Relaxed structures: P-6m2 WC(10-10) on I41md NbAs(103)

10 cells of WC(10-10) on 3 of NbAs(103), with [1-213] along [3-1-1]; the film is strained by −0.2% and −1.3% in the plane and +0.5% along its normal. The learned potential PET-MAD placed the film on the substrate, for up to three pairs of terminations. DFT then relaxed up to 6 Å on each side of the interface, with the rest of the substrate held and the rest of the film rigid, and the same atoms of each slab alone.

The interface (30 As, 50 C, 30 Nb and 50 W atoms), relaxed in r2SCAN+rVV10:
160
Lattice="1.7268 7.8209 0 -10.3606 0 0 0 0 38.4" pbc="T T F"
As -6.908 2.662 7.36
As -3.454 2.662 7.36
As 0 2.662 7.36
Nb -8.634 4.562 7.668
Nb -5.18 4.562 7.668
Nb -1.727 4.562 7.668
Nb -6.908 0.245 7.955
Nb -3.454 0.245 7.955
Nb -0.001 0.245 7.955
As -6.906 6.281 8.387
As -3.453 6.281 8.387
As 0.001 6.281 8.387
Nb -8.634 2.436 9.534
Nb -5.18 2.436 9.534
Nb -1.727 2.436 9.534
Nb -8.634 5.706 10.333
Nb -5.181 5.706 10.333
Nb -1.727 5.706 10.333
As -6.909 0.558 10.41
As -3.456 0.558 10.41
As -0.002 0.558 10.41
As -6.908 3.817 10.997
As -3.454 3.817 10.997
As 0 3.817 10.997
Nb -8.634 0.084 12.295
Nb -5.18 0.084 12.295
Nb -1.727 0.084 12.295
Nb -8.634 3.423 12.942
Nb -5.18 3.423 12.942
Nb -1.727 3.423 12.942
As -8.634 6.041 12.952
As -5.18 6.041 12.952
As -1.727 6.041 12.952
As -6.907 1.559 13.598
As -3.454 1.559 13.598
As 0 1.559 13.598
Nb -6.906 5.613 14.898
Nb -3.451 5.61 14.911
Nb -0.016 5.606 14.883
Nb -8.625 1.098 15.507
Nb -1.745 1.101 15.512
As -8.607 3.717 15.516
As -5.187 3.721 15.545
As -1.733 3.721 15.503
Nb -5.181 1.109 15.557
As -8.644 7.095 16.163
As -5.166 7.094 16.221
As -1.74 7.074 16.257
Nb -3.44 3.24 17.441
Nb 0.019 3.194 17.387
Nb -6.944 3.197 17.556
As -8.648 1.423 18.128
As -1.707 1.434 18.06
Nb -6.965 6.723 18.16
As -5.089 1.464 18.333
Nb -3.461 6.697 18.281
Nb -0.004 6.665 18.274
As -8.7 4.841 18.442
As -5.219 4.839 18.497
As -1.684 4.753 18.537
C -3.954 2.091 20.106
C -6.308 0.383 20.2
C -7.844 2.828 20.218
C -1.484 3.683 20.232
C 0.914 5.186 20.212
C -0.632 7.48 20.208
C -5.46 4.381 20.333
C -3.077 5.981 20.314
C -7.034 6.691 20.253
C 0.047 1.286 20.354
W -8.323 0.846 20.92
W -1.946 1.64 20.875
W -5.932 2.408 20.944
W -4.334 0.079 20.963
W 0.482 3.195 20.962
W -3.493 3.98 20.994
W -7.464 4.773 21.013
W -1.059 5.582 21.024
W -5.035 6.346 21.024
W 1.351 7.153 20.971
C -1.156 0.489 22.641
C -5.123 1.258 22.633
C -9.084 2.038 22.645
C -2.702 2.821 22.621
C -5.816 7.52 22.649
C -6.678 3.598 22.657
C -0.283 4.394 22.66
C -4.255 5.167 22.681
C -8.231 5.953 22.66
C -1.844 6.749 22.671
W -9.521 0.091 23.492
W -3.132 0.877 23.488
W -7.106 1.649 23.487
W -0.714 2.437 23.48
W -4.687 3.212 23.491
W -8.661 3.998 23.496
W -2.272 4.779 23.501
W -6.247 5.56 23.505
W 0.146 6.352 23.502
W -3.828 7.129 23.503
C -6.329 0.479 25.171
C 0.06 1.261 25.171
C -3.912 2.043 25.171
C -7.883 2.825 25.171
C -1.494 3.607 25.171
C -5.466 4.389 25.171
C 0.923 5.171 25.171
C -3.049 5.953 25.171
C -7.02 6.735 25.171
C -0.631 7.517 25.171
W -4.346 0.088 26.017
W -8.318 0.87 26.017
W -1.929 1.652 26.017
W -5.9 2.434 26.017
W 0.489 3.217 26.017
W -3.483 3.999 26.017
W -7.454 4.781 26.017
W -1.065 5.563 26.017
W -5.037 6.345 26.017
W 1.352 7.127 26.017
C -1.152 0.479 27.698
C -5.124 1.261 27.698
C -9.095 2.043 27.698
C -2.706 2.825 27.698
C -6.678 3.607 27.698
C -0.289 4.389 27.698
C -4.261 5.171 27.698
C -8.232 5.953 27.698
C -1.843 6.735 27.698
C -5.815 7.517 27.698
W -9.527 0.089 28.558
W -3.138 0.871 28.558
W -7.109 1.653 28.558
W -0.72 2.435 28.558
W -4.692 3.217 28.558
W -8.663 3.999 28.558
W -2.274 4.781 28.558
W -6.246 5.563 28.558
W 0.143 6.345 28.558
W -3.828 7.127 28.558
C -6.334 0.477 30.264
C 0.055 1.259 30.264
C -3.916 2.041 30.264
C -7.888 2.824 30.264
C -1.499 3.606 30.264
C -5.47 4.388 30.264
C 0.919 5.17 30.264
C -3.053 5.952 30.264
C -7.024 6.734 30.264
C -0.635 7.516 30.264
W -4.347 0.087 31.005
W -8.319 0.869 31.005
W -1.929 1.651 31.005
W -5.901 2.433 31.005
W 0.488 3.216 31.005
W -3.484 3.998 31.005
W -7.455 4.78 31.005
W -1.066 5.562 31.005
W -5.038 6.344 31.005
W 1.351 7.126 31.005

The strained slab of P-6m2 WC(10-10) alone (50 C and 50 W atoms), relaxed in r2SCAN+rVV10:
100
Lattice="1.7268 7.8209 0 -10.3606 0 0 0 0 24" pbc="T T F"
C -6.352 0.408 6.654
C 0.037 1.19 6.654
C -3.935 1.972 6.654
C -7.907 2.754 6.654
C -1.517 3.536 6.654
C -5.489 4.319 6.654
C 0.9 5.101 6.654
C -3.072 5.883 6.654
C -7.043 6.665 6.654
C -0.654 7.447 6.654
W -4.367 0.017 7.279
W -8.338 0.799 7.279
W -1.949 1.581 7.279
W -5.921 2.363 7.279
W 0.468 3.146 7.279
W -3.503 3.928 7.279
W -7.475 4.71 7.279
W -1.086 5.492 7.279
W -5.057 6.274 7.279
W 1.332 7.056 7.279
C -1.173 0.407 8.985
C -5.144 1.19 8.985
C -9.116 1.972 8.985
C -2.727 2.754 8.985
C -6.698 3.536 8.985
C -0.31 4.318 8.985
C -4.281 5.1 8.985
C -8.252 5.882 8.985
C -1.863 6.664 8.985
C -5.835 7.446 8.985
W -9.547 0.017 9.824
W -3.158 0.799 9.824
W -7.13 1.581 9.824
W -0.741 2.363 9.824
W -4.712 3.145 9.824
W -8.684 3.927 9.824
W -2.295 4.709 9.824
W -6.266 5.491 9.824
W 0.122 6.273 9.824
W -3.849 7.056 9.824
C -6.352 0.408 11.504
C 0.037 1.19 11.504
C -3.934 1.972 11.504
C -7.906 2.754 11.504
C -1.517 3.536 11.504
C -5.488 4.318 11.504
C 0.901 5.1 11.504
C -3.071 5.882 11.504
C -7.042 6.664 11.504
C -0.653 7.446 11.504
W -4.369 0.017 12.35
W -8.34 0.799 12.35
W -1.951 1.581 12.35
W -5.923 2.364 12.35
W 0.466 3.146 12.35
W -3.505 3.928 12.35
W -7.477 4.71 12.35
W -1.088 5.492 12.35
W -5.059 6.274 12.35
W 1.33 7.056 12.35
C -1.175 0.408 14.03
C -5.146 1.19 14.03
C -9.118 1.972 14.03
C -2.729 2.754 14.03
C -6.7 3.536 14.03
C -0.311 4.318 14.03
C -4.283 5.1 14.03
C -8.255 5.882 14.03
C -1.865 6.664 14.03
C -5.837 7.446 14.03
W -9.549 0.018 14.89
W -3.16 0.8 14.89
W -7.132 1.582 14.89
W -0.743 2.364 14.89
W -4.714 3.146 14.89
W -8.686 3.928 14.89
W -2.297 4.71 14.89
W -6.268 5.492 14.89
W 0.121 6.274 14.89
W -3.851 7.056 14.89
C -6.356 0.406 16.596
C 0.033 1.188 16.596
C -3.938 1.97 16.596
C -7.91 2.753 16.596
C -1.521 3.535 16.596
C -5.493 4.317 16.596
C 0.896 5.099 16.596
C -3.075 5.881 16.596
C -7.047 6.663 16.596
C -0.658 7.445 16.596
W -4.369 0.016 17.337
W -8.341 0.798 17.337
W -1.952 1.58 17.337
W -5.923 2.362 17.337
W 0.466 3.145 17.337
W -3.506 3.927 17.337
W -7.478 4.709 17.337
W -1.089 5.491 17.337
W -5.06 6.273 17.337
W 1.329 7.055 17.337
